Relaxed surfaces of HfPbO4 (Cmmm)

Miller indices refer to the conventional cell with roughly a = 6.9 Å, b = 7.0 Å, c = 3.3 Å. A slab's termination, or an adsorbate's site, needn't be the most stable one. Unless it was free, the lattice is the bulk crystal's, which may come from another functional.

A (100) slab with H added as an adsorbate (1 H, 6 Hf, 24 O and 6 Pb atoms, net moment 1 μB), relaxed in r2SCAN with the first 12 atoms held:
37
Lattice="6.5725 0 0 0 6.982 0 0 0 24.5534" pbc="T T F"
O 1.638 0 6.318
O 4.925 0 6.317
O 3.28 2.146 7.323
O 6.566 2.146 7.323
O 3.283 4.836 7.325
O 6.569 4.836 7.325
Hf 3.282 0 7.425
Hf 6.568 0 7.425
Pb 1.638 3.491 7.613
Pb 4.925 3.491 7.613
O 1.638 0.001 8.884
O 4.925 0.002 8.884
O 1.638 3.478 9.72
O 4.925 3.48 9.721
Pb 1.639 6.971 11.031
Pb 4.925 6.972 10.995
O 3.29 1.424 11.076
O 6.569 1.424 11.076
Hf 3.3 3.482 11.063
Hf 6.552 3.481 11.064
O 3.282 5.539 11.053
O 6.56 5.539 11.053
O 1.64 3.498 12.31
O 4.925 3.49 12.366
O 4.925 6.939 13.179
O 1.638 6.952 13.229
Pb 1.639 3.478 14.411
O 0.091 2.049 14.644
Pb 4.925 3.464 14.603
Hf 3.336 6.966 14.552
Hf 6.512 6.965 14.55
O 3.175 2.061 14.678
O 3.186 4.893 14.741
O 0.104 4.88 14.767
O 4.925 6.978 15.736
O 1.639 0.011 15.899
H 1.637 6.438 16.681

A (100) slab with H added as an adsorbate (1 H, 6 Hf, 24 O and 6 Pb atoms), relaxed in r2SCAN with the first 12 atoms held:
37
Lattice="6.5725 0 0 0 6.982 0 0 0 24.5534" pbc="T T F"
O 1.638 0 6.318
O 4.925 0 6.317
O 3.28 2.146 7.323
O 6.566 2.146 7.323
O 3.283 4.836 7.325
O 6.569 4.836 7.325
Hf 3.282 0 7.425
Hf 6.568 0 7.425
Pb 1.638 3.491 7.613
Pb 4.925 3.491 7.613
O 1.638 0.001 8.884
O 4.925 0.002 8.884
O 1.638 3.485 9.733
O 4.925 3.489 9.734
Pb 1.638 0 11.034
Pb 4.925 6.979 10.991
O 3.282 1.431 11.091
O 6.567 1.431 11.092
Hf 3.288 3.491 11.054
Hf 6.562 3.49 11.054
O 3.28 5.549 11.078
O 6.569 5.549 11.078
O 1.639 3.502 12.328
O 4.924 3.498 12.354
O 4.925 6.957 13.191
O 1.637 6.969 13.255
Pb 1.639 3.486 14.443
Pb 4.925 3.489 14.522
Hf 3.346 6.975 14.561
Hf 6.503 6.978 14.563
O 0.042 2.092 14.712
O 3.248 2.094 14.713
O 0.033 4.877 14.768
O 3.231 4.878 14.774
O 4.923 0.001 15.754
O 1.638 0.014 15.89
H 1.662 6.662 16.787

A (100) slab (6 Hf, 24 O and 6 Pb atoms), relaxed in r2SCAN with the first 12 atoms held:
36
Lattice="6.5725 0 0 0 6.982 0 0 0 24.5534" pbc="T T F"
O 1.638 0 6.318
O 4.925 0 6.317
O 3.28 2.146 7.323
O 6.566 2.146 7.323
O 3.283 4.836 7.325
O 6.569 4.836 7.325
Hf 3.282 0 7.425
Hf 6.568 0 7.425
Pb 1.638 3.491 7.613
Pb 4.925 3.491 7.613
O 1.638 0.001 8.884
O 4.925 0.002 8.884
O 1.637 3.492 9.716
O 4.924 3.492 9.717
Pb 1.637 0.001 11.028
Pb 4.924 0.001 11.029
O 3.281 1.45 11.028
O 6.567 1.45 11.029
Hf 3.28 3.491 11.027
Hf 6.566 3.491 11.028
O 3.281 5.533 11.026
O 6.567 5.533 11.026
O 1.637 3.491 12.339
O 4.923 3.492 12.34
O 1.637 6.98 13.171
O 4.923 6.979 13.172
Pb 1.636 3.489 14.442
Pb 4.923 3.491 14.442
Hf 3.28 6.98 14.632
Hf 6.566 6.98 14.632
O 3.28 2.145 14.732
O 6.564 2.144 14.731
O 3.28 4.834 14.737
O 6.567 4.835 14.735
O 1.637 0 15.739
O 4.923 6.98 15.74
